Relaxed crystal structures

Ho3Pt7Ge4 (C2/m), relaxed in r2SCAN:
{"group": "C2/m", "cell": {"a": 15.584, "b": 4.05, "c": 9.496, "beta": 124.84}, "sites": [["Ho", "2a", 0, 0, 0], ["Ho", "4i", 0.33, 0, 0.3351], ["Pt", "2c", 0, 0, 0.5], ["Pt", "4i", 0.1672, 0, 0.423], ["Pt", "4i", 0.3059, 0, 0.9626], ["Pt", "4i", 0.4895, 0, 0.7294], ["Ge", "4i", 0.1106, 0, 0.8248], ["Ge", "4i", 0.3307, 0, 0.7316]]}

PtGe2 (Pnnm), relaxed in r2SCAN:
{"group": "Pnnm", "cell": {"a": 5.763, "b": 6.227, "c": 2.962}, "sites": [["Pt", "2a", 0, 0, 0], ["Ge", "4g", 0.168, 0.3732, 0]]}

HoPt2 (Fd-3m), relaxed in r2SCAN:
{"group": "Fd-3m", "origin": 2, "cell": {"a": 7.614}, "sites": [["Ho", "8a", 0.125, 0.125, 0.125], ["Pt", "16d", 0.5, 0.5, 0.5]]}

Pt3Ge2 (Cmcm), relaxed in r2SCAN:
{"group": "Cmcm", "cell": {"a": 3.478, "b": 12.236, "c": 7.606}, "sites": [["Pt", "4c", 0, 0.4653, 0.25], ["Pt", "8f", 0, 0.34, 0.5585], ["Ge", "4a", 0, 0, 0], ["Ge", "4c", 0, 0.2566, 0.25]]}

HoPtGe2 (Immm), relaxed in r2SCAN:
{"group": "Immm", "cell": {"a": 4.294, "b": 8.673, "c": 16.398}, "sites": [["Ho", "4g", 0, 0.2368, 0], ["Ho", "4i", 0, 0, 0.2005], ["Pt", "8l", 0, 0.2478, 0.3522], ["Ge", "4i", 0, 0, 0.4277], ["Ge", "4j", 0.5, 0, 0.0738], ["Ge", "8l", 0, 0.3497, 0.2019]]}

Ho3Pt (Pnma), relaxed in r2SCAN:
{"group": "Pnma", "cell": {"a": 6.99, "b": 9.566, "c": 6.412}, "sites": [["Ho", "4c", 0.0271, 0.25, 0.1336], ["Ho", "8d", 0.1754, 0.0622, 0.6802], ["Pt", "4c", 0.3846, 0.25, 0.9482]]}

HoPtGe (Pnma), relaxed in r2SCAN:
{"group": "Pnma", "cell": {"a": 6.981, "b": 4.335, "c": 7.551}, "sites": [["Ho", "4c", 0.0034, 0.25, 0.2044], ["Pt", "4c", 0.2949, 0.25, 0.9164], ["Ge", "4c", 0.1899, 0.25, 0.5893]]}

HoPt (Pnma), relaxed in r2SCAN:
{"group": "Pnma", "cell": {"a": 6.969, "b": 4.472, "c": 5.507}, "sites": [["Ho", "4c", 0.1829, 0.25, 0.1417], ["Pt", "4c", 0.0436, 0.25, 0.6562]]}

Ho2Pt (Pnma), relaxed in r2SCAN:
{"group": "Pnma", "cell": {"a": 7.062, "b": 4.743, "c": 8.697}, "sites": [["Ho", "4c", 0.0084, 0.25, 0.1673], ["Ho", "4c", 0.1436, 0.25, 0.5817], ["Pt", "4c", 0.2412, 0.25, 0.9085]]}

Ho3Pt4 (R-3), relaxed in r2SCAN:
{"group": "R-3", "cell": {"a": 13.073, "c": 5.674}, "sites": [["Ho", "18f", 0.0421, 0.2099, 0.2379], ["Pt", "3a", 0, 0, 0], ["Pt", "3b", 0, 0, 0.5], ["Pt", "18f", 0.0531, 0.2722, 0.7202]]}
